Relaxed surfaces of TiN2Re3 (P63/mmc)

Miller indices refer to the conventional cell with roughly a = 2.9 Å, c = 19.3 Å. A slab's termination, or an adsorbate's site, needn't be the most stable one. Unless it was free, the lattice is the bulk crystal's, which may come from another functional.

A (0001) slab with N2Re6 beyond the crystal's formula (N10Re18Ti4), relaxed in r2SCAN:
32
Lattice="2.8147 0 0 0 4.8751 0 0 0 41.53" pbc="T T F"
N 1.407 0.927 7.646
Re 0 4.846 8.664
Re 1.407 2.484 8.756
Re 1.407 0.834 10.855
Re 0 3.201 10.919
Re 0 4.868 13.047
Re 1.407 2.417 13.054
N 1.407 0.799 14.397
N 0 3.239 14.422
Ti 1.407 2.43 15.817
Ti 0 4.857 15.824
N 0 1.612 17.239
N 1.407 4.051 17.24
Re 1.407 2.424 18.588
Re 0 4.863 18.59
Re 0 1.611 20.765
Re 1.407 4.048 20.765
Re 1.407 2.424 22.942
Re 0 4.863 22.94
N 0 1.612 24.291
N 1.407 4.051 24.29
Ti 1.407 2.43 25.712
Ti 0 4.857 25.706
N 1.407 0.799 27.133
N 0 3.239 27.108
Re 1.407 2.417 28.476
Re 0 4.868 28.483
Re 0 3.201 30.611
Re 1.407 0.834 30.675
Re 1.407 2.484 32.774
Re 0 4.846 32.866
N 1.407 0.927 33.884

A (0001) slab with N2Re3 beyond the crystal's formula (N6Re9Ti2), relaxed in r2SCAN:
17
Lattice="2.8147 0 0 -1.4073 2.4376 0 0 0 41.53" pbc="T T F"
N 0 1.625 7.555
Re 0 0 8.657
Re 0 1.625 10.915
Re 0 0 13.052
N 0 1.625 14.422
Ti 0 0 15.815
N 1.407 0.813 17.24
Re 0 0 18.588
Re 1.407 0.813 20.765
Re 0 0 22.942
N 1.407 0.813 24.29
Ti 0 0 25.715
N 0 1.625 27.108
Re 0 0 28.478
Re 0 1.625 30.615
Re 0 0 32.873
N 0 1.625 33.975
